Relaxed point defects in SnCa3Te4 (Pm-3m)

Each is one defect in a periodic cell, named by the atoms that it adds and removes. Nearby atoms may have rearranged, and its site needn't be the most stable one. Unless it was free, the lattice is the bulk crystal's, which may come from another functional.

One Te vacancy (Ca18Sn6Te23, charge +2), relaxed in r2SCAN+rVV10:
47
Lattice="-6.346 -6.346 6.346 -6.346 6.346 6.346 -6.346 0 -12.6919" pbc="T T T"
Ca -9.502 -0.019 -9.495
Te -6.331 0.002 -9.525
Ca -9.528 -3.048 -6.359
Te -12.674 3.116 -6.36
Ca -9.536 3.051 -6.362
Sn -6.317 -0.198 -6.28
Te -9.505 0.002 -6.349
Ca -12.701 -3.172 -3.186
Te -9.531 -3.232 -3.229
Te -15.871 -3.146 -3.151
Te -12.696 0.001 -3.181
Ca -9.519 -0.012 -3.203
Te -6.345 -0.013 -3.16
Ca -12.699 3.174 -3.186
Te -9.529 3.212 -3.227
Ca -6.348 3.161 -3.189
Ca -3.154 -0.025 -3.145
Te -15.867 3.105 -3.139
Ca -9.532 -3.216 -0.008
Te -6.357 -3.242 -0.014
Te -12.735 -3.057 -0.021
Sn -12.471 -0.177 0.019
Te -9.495 -0.032 -0.041
Te -3.153 -0.015 0.036
Sn -6.312 0.243 0.038
Te -6.367 3.104 -0.015
Te -12.737 3.241 -0.014
Ca -9.545 3.173 -0.006
Te -9.497 6.324 0.079
Ca -6.359 -3.198 3.148
Te -12.732 -0.011 3.144
Ca -9.526 -0.022 3.137
Te -9.526 -3.194 3.162
Te -6.33 -0.012 3.159
Ca -6.362 3.149 3.154
Ca -12.693 3.164 3.167
Te -9.526 3.151 3.161
Ca -15.878 -0.012 3.382
Te -6.339 -3.255 6.334
Ca -9.53 -3.177 6.325
Te -9.512 -0.014 6.264
Sn -6.352 0.226 6.335
Ca -9.527 3.126 6.327
Sn -6.531 -6.122 6.375
Sn -12.675 0.219 6.373
Ca -9.491 -0.021 9.307
Te -12.633 -0.013 9.537

One Te vacancy (Ca18Sn6Te23, charge -2), loosely relaxed in r2SCAN+rVV10:
47
Lattice="-6.346 -6.346 6.346 -6.346 6.346 6.346 -6.346 0 -12.6919" pbc="T T T"
Ca -9.456 -0.003 -9.571
Te -6.286 -0.019 -9.493
Sn -6.277 0.041 -6.406
Te -9.469 0.075 -6.356
Ca -9.479 3.253 -6.358
Te -12.643 -3.372 -6.349
Ca -9.502 -3.039 -6.336
Sn -12.664 0.146 -6.28
Te -12.696 3.103 -6.335
Te -12.659 -0.024 -3.261
Ca -15.782 0.003 -3.21
Te -6.324 -0.022 -3.156
Te -9.521 3.189 -3.183
Ca -6.34 3.151 -3.184
Ca -12.672 -3.199 -3.134
Te -9.514 -3.145 -3.144
Ca -9.501 0.01 -3.134
Ca -3.142 -0.023 -3.109
Ca -12.699 3.14 -3.15
Sn -17.694 0.322 -0.234
Te -12.663 -3.264 0.011
Te -6.341 -3.259 -0.034
Ca -9.529 -3.161 0.006
Te -9.49 -0.024 -0.005
Te -3.142 -0.012 0.002
Sn -15.015 0.154 0.014
Sn -6.333 0.151 -0.002
Te -12.795 2.87 -0.008
Ca -9.594 3.086 -0.009
Te -6.369 3.1 0
Te -9.45 6.312 0.04
Ca -6.326 -3.187 3.146
Te -3.169 -3.149 3.135
Ca -9.487 -0.021 3.115
Te -6.3 -0.018 3.126
Ca -12.695 3.129 3.126
Te -9.495 -3.196 3.178
Ca -15.817 0.032 3.19
Ca -6.336 3.137 3.175
Te -9.51 3.155 3.16
Te -12.623 -0.026 3.304
Ca -9.522 -3.253 6.34
Te -9.477 -0.025 6.317
Sn -12.627 0.165 6.275
Ca -9.506 3.196 6.331
Te -9.505 -3.181 9.502
Te -12.627 -0.012 9.678

One Te vacancy (Ca18Sn6Te23, charge -1, atomic moments summing to 0.5 μB), relaxed in r2SCAN+rVV10:
47
Lattice="-6.346 -6.346 6.346 -6.346 6.346 6.346 -6.346 0 -12.6919" pbc="T T T"
Ca -9.454 0.034 -9.573
Te -6.277 -0.027 -9.489
Ca -9.536 -2.953 -6.402
Sn -6.275 0.097 -6.398
Te -12.637 -3.371 -6.349
Te -9.472 0.106 -6.347
Sn -12.664 0.209 -6.308
Te -12.696 3.141 -6.334
Ca -9.476 3.232 -6.321
Te -9.526 -3.214 -3.209
Te -12.689 -0.037 -3.233
Ca -12.713 3.132 -3.159
Ca -6.333 3.124 -3.16
Te -9.529 3.162 -3.171
Ca -12.676 -3.21 -3.134
Te -15.851 -3.12 -3.145
Ca -9.51 -0.03 -3.123
Te -6.331 -0.042 -3.14
Ca -3.145 -0.026 -3.09
Sn -17.716 0.37 -0.233
Sn -14.828 0.228 -0.07
Te -12.65 -3.276 0.023
Te -6.347 -3.266 -0.041
Ca -9.518 -3.189 -0.009
Te -9.488 -0.06 -0.011
Te -3.122 0.004 0.011
Sn -6.317 0.16 0.004
Te -12.868 2.71 -0.002
Ca -9.597 3.046 -0.001
Te -6.38 3.097 0.012
Te -9.456 6.287 0.064
Ca -6.338 -3.173 3.139
Te -3.182 -3.113 3.112
Ca -9.494 -0.03 3.1
Ca -12.705 3.114 3.136
Te -9.496 -3.205 3.176
Te -6.301 -0.008 3.154
Ca -6.343 3.134 3.181
Te -9.522 3.151 3.151
Ca -15.813 -0.034 3.257
Te -12.649 -0.045 3.329
Ca -9.532 -3.244 6.347
Te -9.46 -0.016 6.285
Sn -12.627 0.168 6.283
Ca -9.515 3.216 6.313
Ca -9.437 0.065 9.383
Te -12.576 -0.01 9.724

One Te vacancy (Ca18Sn6Te23, charge -3, atomic moments summing to 0.6 μB), loosely relaxed in r2SCAN+rVV10:
47
Lattice="-6.346 -6.346 6.346 -6.346 6.346 6.346 -6.346 0 -12.6919" pbc="T T T"
Ca -9.453 -0.01 -9.566
Te -6.279 -0.008 -9.519
Te -9.458 0.004 -6.359
Sn -6.269 0.002 -6.404
Te -12.669 -3.211 -6.339
Ca -9.476 -3.187 -6.347
Sn -12.642 0.07 -6.264
Te -12.691 3.118 -6.337
Ca -9.483 3.2 -6.348
Te -12.657 -0.005 -3.252
Te -9.5 -3.161 -3.156
Te -6.308 -0.014 -3.182
Te -9.501 3.15 -3.161
Ca -12.671 -3.167 -3.141
Ca -15.814 -0.009 -3.132
Ca -9.498 -0.009 -3.144
Ca -3.127 -0.015 -3.129
Ca -12.677 3.145 -3.145
Sn -17.992 0.143 -0.067
Te -12.671 -3.154 -0.005
Te -6.339 -3.244 -0.019
Ca -9.553 -3.148 -0.007
Sn -15.291 0.006 0.01
Te -9.452 -0.009 -0.006
Te -3.103 -0.01 -0.003
Sn -6.297 0.16 -0.011
Ca -9.549 3.112 -0.01
Te -6.339 3.104 -0.013
Te -12.673 3.158 -0.009
Ca -12.679 -3.171 3.122
Ca -15.795 -0.004 3.145
Ca -9.484 -0.014 3.121
Te -6.292 -0.014 3.105
Ca -12.684 3.131 3.117
Te -3.158 3.144 3.148
Te -9.494 -3.188 3.17
Ca -6.322 -3.195 3.184
Te -9.497 3.16 3.168
Ca -6.322 3.154 3.181
Te -12.613 -0.01 3.264
Ca -9.486 -3.235 6.344
Te -9.464 -0.014 6.338
Sn -12.609 0.172 6.287
Ca -9.487 3.195 6.342
Te -15.78 -0.011 6.363
Te -9.507 3.185 9.49
Te -12.652 -0.012 9.597

One Ca vacancy (Ca17Sn6Te24, charge -2), relaxed in r2SCAN+rVV10:
47
Lattice="-6.346 -6.346 6.346 -6.346 6.346 6.346 -6.346 0 -12.6919" pbc="T T T"
Ca -9.484 0.01 -9.519
Te -6.344 -0.022 -9.517
Sn -6.36 0.312 -6.428
Ca -9.484 3.16 -6.392
Ca -9.555 -3.186 -6.316
Te -9.518 -0.001 -6.347
Te -12.69 3.105 -6.344
Sn -12.681 -6.032 -6.231
Sn -12.682 0.195 -6.229
Te -9.498 -3.205 -3.183
Ca -15.836 -0.078 -3.176
Ca -9.548 -0.077 -3.178
Te -12.693 -0.019 -3.177
Te -6.339 -0.034 -3.165
Ca -3.171 -0.028 -3.176
Ca -12.691 3.145 -3.183
Te -9.51 3.144 -3.177
Ca -6.344 3.121 -3.159
Ca -9.569 -3.196 -0.056
Sn -12.705 0.204 -0.094
Te -6.347 -3.25 -0.03
Te -15.869 -0.001 -0.004
Te -9.516 -0.008 -0.001
Te -3.17 -0.012 -0.005
Sn -6.342 0.203 0.01
Te -12.692 3.107 -0.017
Ca -9.527 3.148 -0.021
Te -6.341 3.096 0.015
Te -9.518 6.334 -0.001
Te -12.698 -3.205 0.083
Ca -6.343 -3.225 3.144
Ca -12.72 3.126 3.142
Te -9.515 -3.208 3.165
Ca -15.896 0.011 3.166
Te -12.684 -0.042 3.151
Ca -9.516 -0.047 3.169
Te -6.346 -0.039 3.18
Te -9.516 3.139 3.165
Ca -6.312 3.127 3.189
Te -3.185 3.14 3.168
Te -6.339 -3.204 6.247
Te -9.521 -0.008 6.339
Ca -9.465 -3.194 6.387
Sn -12.697 0.201 6.352
Ca -9.506 3.148 6.351
Te -12.696 -0.034 9.5
Te -9.524 3.142 9.508

One Sn vacancy (Ca18Sn5Te24, charge -2), relaxed in r2SCAN+rVV10:
47
Lattice="-6.346 -6.346 6.346 -6.346 6.346 6.346 -6.346 0 -12.6919" pbc="T T T"
Te -6.341 0 -9.456
Sn -6.338 -0.002 -6.457
Ca -9.56 -3.2 -6.355
Ca -9.56 3.202 -6.355
Te -9.497 0.001 -6.344
Ca -12.693 -3.188 -3.216
Te -9.513 -3.173 -3.175
Te -12.698 0.001 -3.192
Ca -9.52 0.001 -3.155
Ca -12.695 3.191 -3.215
Te -9.515 3.174 -3.175
Te -6.343 -0.001 -3.115
Ca -3.152 -0.002 -3.135
Te -12.701 -3.173 -0.014
Ca -9.518 -3.152 -0.005
Te -6.337 -3.179 0.003
Te -15.842 0.001 -0.021
Sn -12.79 -0.01 0.011
Te -9.517 0 -0.005
Sn -6.245 0.011 -0.02
Te -3.193 -0.002 0.01
Te -12.701 3.179 -0.014
Ca -9.52 3.152 -0.005
Te -6.335 3.173 0.004
Ca -15.881 0.001 3.127
Te -12.691 0 3.105
Ca -9.515 -0.002 3.145
Ca -12.692 -3.173 3.168
Te -9.523 -3.175 3.166
Ca -6.341 -3.192 3.206
Te -6.337 -0.003 3.181
Ca -3.151 -0.001 3.152
Ca -12.691 3.172 3.168
Te -9.523 3.172 3.165
Ca -6.343 3.186 3.207
Ca -9.475 -3.203 6.346
Te -6.345 -3.215 6.341
Te -15.863 0 6.342
Te -9.538 -0.003 6.335
Sn -6.345 0 6.342
Ca -9.477 3.199 6.346
Te -6.345 3.215 6.343
Sn -12.696 0.003 6.448
Te -12.691 -0.002 9.448
Te -9.518 -3.173 9.514
Ca -9.536 0.001 9.53
Te -9.518 3.173 9.514

One interstitial Te atom (Ca18Sn6Te25, charge -2), loosely relaxed in r2SCAN+rVV10:
49
Lattice="-6.346 -6.346 6.346 -6.346 6.346 6.346 -6.346 0 -12.6919" pbc="T T T"
Te -9.513 -3.142 -9.451
Ca -9.479 0.03 -9.402
Te -6.44 -0.133 -8.816
Te -3.187 0.007 -6.354
Ca -9.689 -3.364 -6.298
Te -9.555 -0.052 -6.256
Ca -9.434 3.13 -6.315
Te -12.599 3.15 -6.073
Sn -6.426 -0.392 -6.029
Te -11.9 -5.449 -5.375
Ca -12.694 -3.273 -3.266
Te -15.865 -3.145 -3.161
Ca -15.765 0.037 -3.234
Te -12.62 0.004 -3.209
Ca -3.096 0.097 -3.178
Te -9.472 -3.158 -3.113
Ca -6.314 -3.145 -3.065
Ca -9.487 0.015 -3.147
Te -9.485 3.191 -3.121
Ca -12.681 3.175 -2.963
Te -6.296 0.062 -2.875
Te -15.302 -0.182 -0.19
Sn -12.49 -0.398 -0.104
Te -12.614 -3.282 -0.018
Ca -9.468 -3.164 0.021
Te -9.313 0.043 0.017
Ca -9.515 3.222 0.05
Te -6.352 3.356 0.034
Te -6.279 -2.98 0.071
Sn -6.333 -0.066 0.082
Te -3.237 0.098 0.064
Te -12.714 3.061 0.17
Ca -16.02 -0.017 2.992
Te -12.663 0.011 2.972
Ca -12.678 -3.127 3.181
Te -9.506 -3.092 3.183
Ca -6.323 -3 3.209
Ca -9.473 0.093 3.164
Te -6.312 0.19 3.228
Te -9.467 3.279 3.246
Ca -6.308 3.369 3.261
Sn -6.836 5.744 5.548
Sn -12.761 -0.075 6.067
Te -6.462 -2.613 6.269
Te -9.569 0.126 6.287
Sn -6.415 0.17 6.291
Ca -9.53 -3.04 6.36
Ca -9.458 3.253 6.438
Te -12.59 0.239 9.002

One interstitial Ca atom (Ca19Sn6Te24, charge +2), relaxed in r2SCAN+rVV10:
49
Lattice="-6.346 -6.346 6.346 -6.346 6.346 6.346 -6.346 0 -12.6919" pbc="T T T"
Ca -9.512 0.022 -9.496
Te -6.387 -0.017 -9.183
Ca -9.292 -2.951 -6.494
Te -3.168 -0.011 -6.277
Te -9.517 0.095 -6.321
Ca -9.531 3.215 -6.296
Sn -6.311 0.261 -6.178
Ca -11.43 -5.08 -5.057
Te -9.616 -3.29 -3.243
Ca -9.527 -0.047 -3.165
Ca -3.226 -0.04 -3.167
Te -12.679 0.089 -3.181
Te -6.384 -0.052 -3.059
Te -9.51 3.109 -3.136
Ca -6.32 3.116 -3.081
Ca -12.676 3.214 -3.148
Ca -12.86 -2.961 -2.899
Te -15.548 -0.006 -0.06
Sn -12.519 0.277 -0.089
Te -6.401 -3.265 -0.023
Ca -9.542 -3.214 0.039
Te -9.4 -0.038 -0.002
Te -3.182 -0.027 -0.012
Sn -6.378 0.205 -0.034
Ca -9.459 3.14 0.044
Te -6.321 3.093 0.047
Te -12.583 3.157 0.002
Te -12.705 -3.186 0.156
Te -3.18 -3.162 3.137
Te -12.601 -0.029 3.14
Te -9.507 -3.219 3.211
Ca -6.357 -3.197 3.162
Ca -9.456 -0.043 3.186
Te -6.309 -0.045 3.183
Ca -12.698 3.129 3.174
Te -9.536 3.137 3.194
Ca -6.383 3.091 3.165
Te -3.227 3.188 3.21
Ca -15.649 -0.19 3.388
Sn -6.686 5.941 5.817
Sn -12.664 0.199 6.138
Sn -6.335 0.032 6.243
Te -9.523 0.004 6.343
Ca -9.594 3.142 6.335
Te -6.405 3.22 6.341
Ca -9.522 -3.153 6.374
Te -6.366 -2.861 6.357
Te -12.733 -0.087 9.363
Ca -9.516 0.02 9.492

One interstitial Ca atom (Ca19Sn6Te24, charge +1, atomic moments summing to 0.5 μB), relaxed in r2SCAN+rVV10:
49
Lattice="-6.346 -6.346 6.346 -6.346 6.346 6.346 -6.346 0 -12.6919" pbc="T T T"
Te -9.462 -3.144 -9.456
Ca -9.48 0.017 -9.406
Te -6.3 0.03 -9.197
Te -12.623 -3.08 -6.259
Ca -9.411 -3.105 -6.292
Sn -12.629 0.024 -6.278
Te -9.444 0.045 -6.273
Ca -9.396 3.206 -6.277
Sn -6.293 0.296 -6.14
Te -12.527 3.062 -6.121
Ca -12.207 -5.964 -5.726
Ca -3.272 0.052 -3.267
Ca -15.794 0.021 -3.17
Te -15.816 -3.151 -3.104
Te -9.487 -3.166 -3.128
Ca -6.326 -3.134 -3.113
Ca -9.511 0.026 -3.128
Te -12.657 0.05 -3.144
Te -9.464 3.204 -3.114
Ca -12.648 -3.094 -3.033
Te -6.365 0.047 -3.029
Ca -12.638 3.206 -3.017
Te -9.466 -6.291 0.001
Ca -9.464 -3.132 0.048
Te -6.311 -3.137 0.039
Te -15.67 0.033 -0.003
Te -9.49 0.043 0.021
Sn -12.555 0.298 0.039
Ca -9.458 3.217 0.034
Te -12.617 -3.156 0.102
Te -3.369 0.082 0.128
Sn -6.432 0.296 0.05
Te -12.615 3.197 0.09
Te -6.295 3.202 0.052
Te -12.611 0.045 3.055
Ca -6.265 3.071 3.132
Te -9.468 -3.172 3.231
Ca -12.645 -3.129 3.249
Ca -6.292 -3.149 3.228
Ca -15.751 0.009 3.234
Ca -9.451 -0.008 3.192
Te -6.3 -0.014 3.231
Te -9.524 3.14 3.179
Sn -7.468 5.238 5.081
Sn -12.667 0.312 6.138
Te -9.475 0.012 6.347
Ca -9.461 -3.124 6.405
Ca -9.55 3.11 6.433
Te -12.577 0.099 9.119

One interstitial Sn atom (Ca18Sn7Te24, charge +4), loosely relaxed in r2SCAN+rVV10:
49
Lattice="-6.346 -6.346 6.346 -6.346 6.346 6.346 -6.346 0 -12.6919" pbc="T T T"
Ca -9.49 -0.006 -9.477
Te -6.248 0.076 -9.311
Ca -9.353 -3.028 -6.299
Te -9.491 0.089 -6.349
Te -12.702 3.107 -6.323
Ca -9.454 3.187 -6.286
Te -12.573 -3.053 -6.221
Sn -6.33 0.361 -6.117
Sn -11.813 -5.628 -5.565
Ca -15.831 -0.007 -3.16
Ca -9.502 0.011 -3.199
Te -6.39 0.004 -3.157
Ca -3.285 -0.008 -3.248
Te -12.666 0.085 -3.217
Te -15.808 -3.179 -3.118
Te -9.487 -3.174 -3.14
Te -15.824 3.168 -3.117
Ca -12.648 3.221 -3.113
Te -9.494 3.191 -3.13
Ca -12.645 -3.058 -2.996
Sn -12.48 0.381 -0.244
Te -9.515 -6.318 0.021
Te -6.351 -3.199 0.014
Te -3.527 -0.097 -0.013
Te -9.512 0.008 0.028
Te -6.28 3.148 0.039
Te -12.57 3.195 0.034
Ca -9.494 -3.192 0.053
Te -12.659 -3.121 0.147
Te -15.483 0.065 0.073
Sn -6.537 0.324 0.125
Ca -9.434 3.227 0.05
Ca -12.647 -3.17 3.249
Te -9.449 -3.211 3.249
Ca -6.304 -3.215 3.192
Te -12.601 0.012 3.227
Te -6.319 -0.049 3.183
Ca -6.282 3.07 3.153
Ca -12.645 3.171 3.215
Te -9.449 3.165 3.236
Ca -15.7 -0.003 3.297
Ca -9.486 -0.028 3.252
Sn -7.2 5.666 5.57
Sn -12.748 0.282 6.147
Sn -6.368 0.072 6.273
Ca -9.464 -3.201 6.4
Te -9.507 -0.065 6.398
Ca -9.597 3.036 6.405
Te -12.725 -0.099 9.312

One interstitial Sn atom (Ca18Sn7Te24, charge +2), loosely relaxed in r2SCAN+rVV10:
49
Lattice="-6.346 -6.346 6.346 -6.346 6.346 6.346 -6.346 0 -12.6919" pbc="T T T"
Ca -9.496 -0.007 -9.444
Te -6.315 -0.069 -9.12
Ca -9.403 -3.089 -6.341
Te -12.621 -2.776 -6.314
Te -9.514 0.04 -6.3
Te -3.176 0.007 -6.301
Ca -9.483 3.146 -6.322
Sn -6.341 0.257 -6.097
Sn -11.753 -5.361 -5.31
Te -15.841 -3.181 -3.153
Te -9.501 -3.215 -3.159
Ca -15.812 -0.005 -3.184
Ca -3.23 0 -3.192
Te -15.851 3.162 -3.156
Te -9.5 3.162 -3.159
Ca -12.682 -3.103 -3.057
Te -12.666 0.024 -3.132
Ca -9.522 -0.019 -3.146
Ca -12.668 3.14 -3.136
Ca -6.317 3.165 -3.135
Te -6.367 -0.005 -3.03
Ca -9.517 -3.189 0.037
Te -6.371 -3.213 -0.003
Te -15.584 -0.049 -0.003
Te -9.433 0.004 0.04
Te -3.222 -0.009 0.016
Sn -12.539 0.286 -0.007
Sn -6.422 0.264 -0.002
Te -6.302 3.143 0.006
Te -12.615 3.15 0.005
Ca -9.463 3.182 0.023
Te -12.682 -3.209 0.072
Ca -6.324 3.105 3.108
Te -9.482 -3.188 3.218
Ca -6.325 -3.14 3.168
Te -12.621 0.014 3.155
Ca -9.458 -0.002 3.212
Te -6.304 -0.008 3.193
Ca -12.66 3.171 3.184
Te -9.492 3.182 3.198
Ca -15.745 -0.051 3.297
Sn -6.847 5.771 5.682
Sn -12.728 0.254 6.145
Sn -6.394 0.084 6.296
Te -6.401 3.093 6.289
Ca -9.485 -3.127 6.373
Te -9.551 0.014 6.365
Ca -9.594 3.131 6.365
Te -12.71 -0.035 9.3

One interstitial Sn atom (Ca18Sn7Te24, charge +3, atomic moments summing to 0.6 μB), loosely relaxed in r2SCAN+rVV10:
49
Lattice="-6.346 -6.346 6.346 -6.346 6.346 6.346 -6.346 0 -12.6919" pbc="T T T"
Ca -9.503 -0.003 -9.457
Te -6.27 0.035 -9.235
Ca -9.359 -3.059 -6.306
Te -9.486 0.06 -6.321
Ca -9.467 3.165 -6.295
Te -12.563 -2.952 -6.218
Sn -6.331 0.328 -6.115
Sn -11.874 -5.565 -5.507
Ca -15.824 -0.002 -3.181
Ca -9.529 0.005 -3.17
Ca -3.262 0.003 -3.233
Te -12.676 0.057 -3.154
Te -15.814 -3.174 -3.124
Te -9.487 -3.185 -3.141
Te -6.386 0.012 -3.108
Te -15.825 3.171 -3.126
Ca -12.649 3.175 -3.121
Te -9.489 3.187 -3.139
Ca -12.653 -3.068 -3.001
Sn -12.521 0.348 -0.073
Te -9.513 -6.319 0.023
Te -6.349 -3.2 0.016
Te -15.585 0.03 0.044
Te -9.501 0.013 0.025
Te -3.407 -0.045 0.012
Sn -6.487 0.289 0.018
Te -6.284 3.146 0.033
Te -12.58 3.194 0.026
Ca -9.439 3.209 0.044
Te -12.661 -3.152 0.128
Ca -9.492 -3.181 0.053
Te -12.605 0.03 3.146
Ca -6.292 3.078 3.134
Ca -12.646 -3.157 3.245
Te -9.454 -3.199 3.243
Ca -6.302 -3.181 3.192
Ca -9.464 -0.01 3.222
Te -6.312 -0.035 3.182
Ca -12.646 3.183 3.207
Te -9.461 3.183 3.225
Ca -15.721 -0.011 3.284
Sn -7.1 5.642 5.559
Sn -12.73 0.275 6.127
Sn -6.36 0.044 6.301
Te -6.379 3.024 6.333
Ca -9.465 -3.167 6.397
Te -9.52 -0.035 6.374
Ca -9.589 3.073 6.395
Te -12.712 -0.055 9.271

One interstitial Sn atom (Ca18Sn7Te24, charge +1, atomic moments summing to 0.5 μB), loosely relaxed in r2SCAN+rVV10:
49
Lattice="-6.346 -6.346 6.346 -6.346 6.346 6.346 -6.346 0 -12.6919" pbc="T T T"
Ca -9.507 -0.006 -9.438
Te -6.341 -0.095 -9.091
Ca -9.463 -3.146 -6.327
Sn -12.659 0.023 -6.301
Te -9.48 0.002 -6.286
Te -12.663 2.979 -6.292
Ca -9.467 3.132 -6.317
Sn -6.288 0.251 -6.071
Sn -11.873 -5.503 -5.397
Te -9.487 -3.175 -3.15
Ca -6.315 -3.148 -3.171
Ca -15.812 -0.004 -3.197
Ca -3.177 0.012 -3.171
Te -15.847 3.166 -3.153
Te -15.835 -3.178 -3.148
Ca -12.662 -3.163 -3.106
Te -12.657 -0.013 -3.139
Ca -9.508 0.002 -3.142
Ca -12.667 3.118 -3.117
Te -9.488 3.182 -3.146
Te -6.339 0.024 -3.002
Te -9.485 -6.31 0.036
Ca -9.494 -3.165 0.027
Te -6.329 -3.147 -0.031
Te -15.594 -0.061 -0.024
Te -9.47 0.03 0.032
Sn -12.535 0.254 0.048
Te -12.651 3.132 0.015
Ca -9.488 3.211 0.029
Te -6.333 3.202 0.044
Te -12.659 -3.214 0.054
Te -3.341 0.044 0.07
Sn -6.422 0.317 0.065
Ca -6.324 -3.13 3.131
Te -12.632 0.032 3.097
Ca -12.664 -3.157 3.218
Te -9.493 -3.171 3.202
Ca -15.798 -0.004 3.248
Ca -9.458 0.009 3.205
Te -6.313 0.019 3.217
Te -9.491 3.191 3.203
Ca -6.323 3.166 3.181
Sn -6.993 5.636 5.556
Sn -12.665 0.316 6.153
Te -6.334 -2.905 6.319
Te -9.506 0.025 6.347
Ca -9.516 -3.125 6.374
Ca -9.528 3.16 6.369
Te -12.648 0.048 9.176

Te in place of one Ca atom (Ca17Sn6Te25, charge +2), relaxed in r2SCAN+rVV10:
48
Lattice="-6.346 -6.346 6.346 -6.346 6.346 6.346 -6.346 0 -12.6919" pbc="T T T"
Te -6.351 0.007 -9.521
Ca -9.497 -3.197 -6.379
Te -9.529 -0.016 -6.35
Sn -6.338 0.142 -6.322
Te -12.692 3.119 -6.298
Ca -9.537 3.149 -6.319
Te -12.675 -3.252 -6.189
Te -15.734 -3.202 -3.177
Te -12.69 -3.221 -3.181
Te -9.649 -3.202 -3.176
Te -12.688 -0.097 -3.176
Ca -9.488 -0.002 -3.178
Te -6.346 -0.009 -3.183
Ca -3.171 -0.021 -3.175
Ca -12.691 3.125 -3.175
Te -9.516 3.147 -3.171
Ca -6.339 3.16 -3.103
Te -12.71 -3.254 -0.155
Te -6.359 -3.239 -0.058
Te -12.687 3.115 -0.052
Ca -9.505 -3.196 0.019
Te -15.861 -0.017 -0.004
Te -9.514 -0.014 -0.008
Te -3.169 -0.007 -0.001
Sn -12.678 0.18 0.03
Sn -6.341 0.217 -0.004
Ca -9.497 3.152 0.004
Te -9.523 6.336 -0.004
Te -6.327 3.109 0.054
Ca -6.348 -3.183 3.094
Ca -12.638 3.157 3.138
Te -9.516 -3.19 3.17
Ca -15.846 -0.053 3.17
Ca -3.196 -0.055 3.169
Te -12.698 -0.004 3.159
Ca -9.518 -0.019 3.169
Te -6.339 -0.004 3.184
Te -9.517 3.155 3.171
Ca -6.398 3.155 3.203
Sn -6.35 -6.219 6.3
Ca -9.531 -3.194 6.32
Te -9.524 -0.013 6.346
Sn -12.693 0.214 6.326
Sn -6.359 0.178 6.298
Ca -9.535 3.153 6.337
Te -12.687 -0.008 9.529
Ca -9.545 -0.002 9.517
Te -9.52 3.148 9.511

Te in place of one Ca atom (Ca17Sn6Te25, charge -2), loosely relaxed in r2SCAN+rVV10:
48
Lattice="-6.346 -6.346 6.346 -6.346 6.346 6.346 -6.346 0 -12.6919" pbc="T T T"
Te -5.821 -0.516 -9.785
Te -9.517 -3.105 -9.502
Sn -6.505 0.603 -6.832
Te -9.534 0.038 -6.361
Sn -12.606 6.111 -6.412
Ca -9.535 -3.14 -6.272
Te -12.724 3.191 -6.294
Ca -9.5 3.229 -6.289
Ca -6.403 -3.159 -3.185
Te -12.686 -0.181 -3.215
Ca -9.512 -0.061 -3.178
Te -6.328 0.019 -3.189
Ca -3.177 0.046 -3.208
Ca -15.831 0.105 -3.203
Te -13.539 -4.451 -3.084
Te -9.519 -3.183 -3.139
Ca -12.71 2.889 -3.118
Te -9.489 3.118 -3.115
Ca -6.325 3.157 -2.935
Sn -12.645 0.114 -0.195
Te -15.779 0.049 -0.053
Sn -6.306 0.192 -0.132
Te -9.482 -6.291 -0.047
Te -6.375 -3.2 -0.012
Ca -9.594 -3.149 0.005
Te -9.462 0.033 -0.01
Te -3.116 0.026 -0.005
Te -12.701 3.135 0.02
Ca -9.564 3.211 0.018
Te -6.351 3.115 0.149
Te -12.709 -3.015 0.411
Ca -6.358 -3.163 3.125
Ca -15.576 0.052 3.134
Te -9.511 -3.155 3.237
Te -12.55 -0.003 3.187
Ca -9.468 0.002 3.166
Te -6.369 0.01 3.156
Ca -3.244 0.064 3.17
Te -9.595 3.208 3.2
Ca -6.503 3.166 3.266
Te -6.316 -3.11 6.178
Sn -6.333 -0.268 6.283
Te -9.484 0.034 6.323
Sn -12.717 0.229 6.304
Ca -9.537 3.205 6.378
Ca -9.439 -3.14 6.461
Te -12.711 0.021 9.441
Te -9.834 -2.916 9.625

Te in place of one Ca atom (Ca17Sn6Te25, charge -4), loosely relaxed in r2SCAN+rVV10:
48
Lattice="-6.346 -6.346 6.346 -6.346 6.346 6.346 -6.346 0 -12.6919" pbc="T T T"
Ca -9.213 0.173 -9.514
Sn -6.346 0.494 -7.098
Ca -9.514 -3.088 -6.363
Te -9.495 0.088 -6.397
Sn -12.652 0.02 -6.337
Te -12.703 3.102 -6.316
Ca -9.525 3.259 -6.338
Sn -12.689 -5.856 -5.582
Te -12.704 -4.229 -3.17
Te -9.263 -3.062 -3.207
Te -12.692 -0.517 -3.184
Ca -9.462 -0.028 -3.195
Ca -3.171 0.07 -3.176
Ca -12.701 2.372 -3.184
Te -9.476 3.096 -3.155
Te -12.671 5.176 -3.167
Te -6.276 0.036 -3.115
Ca -6.346 3.187 -3.017
Te -6.34 -3.174 -0.093
Ca -9.604 -3.094 -0.067
Te -9.529 -6.263 -0.047
Sn -12.727 0.023 -0.024
Te -15.884 0.089 0.041
Te -9.496 0.06 0.004
Te -3.154 0.088 0.04
Sn -6.299 0.255 -0.014
Te -12.681 3.101 -0.041
Ca -9.564 3.224 -0.04
Te -6.355 3.171 0.09
Te -12.717 -2.992 0.338
Ca -6.343 -3.157 3.016
Ca -12.613 3.194 3.078
Te -9.516 -3.123 3.168
Te -12.716 0.033 3.165
Ca -9.517 0.025 3.166
Te -6.315 0.033 3.168
Ca -16.147 0.171 3.162
Te -9.521 3.223 3.167
Te -3.441 3.283 3.198
Ca -6.433 3.194 3.259
Te -6.322 -2.992 6.011
Te -9.537 0.061 6.327
Ca -9.439 -3.091 6.404
Sn -12.733 0.251 6.357
Ca -9.472 3.226 6.374
Te -12.758 0.043 9.454
Ca -9.576 -0.029 9.53
Te -9.557 3.104 9.491
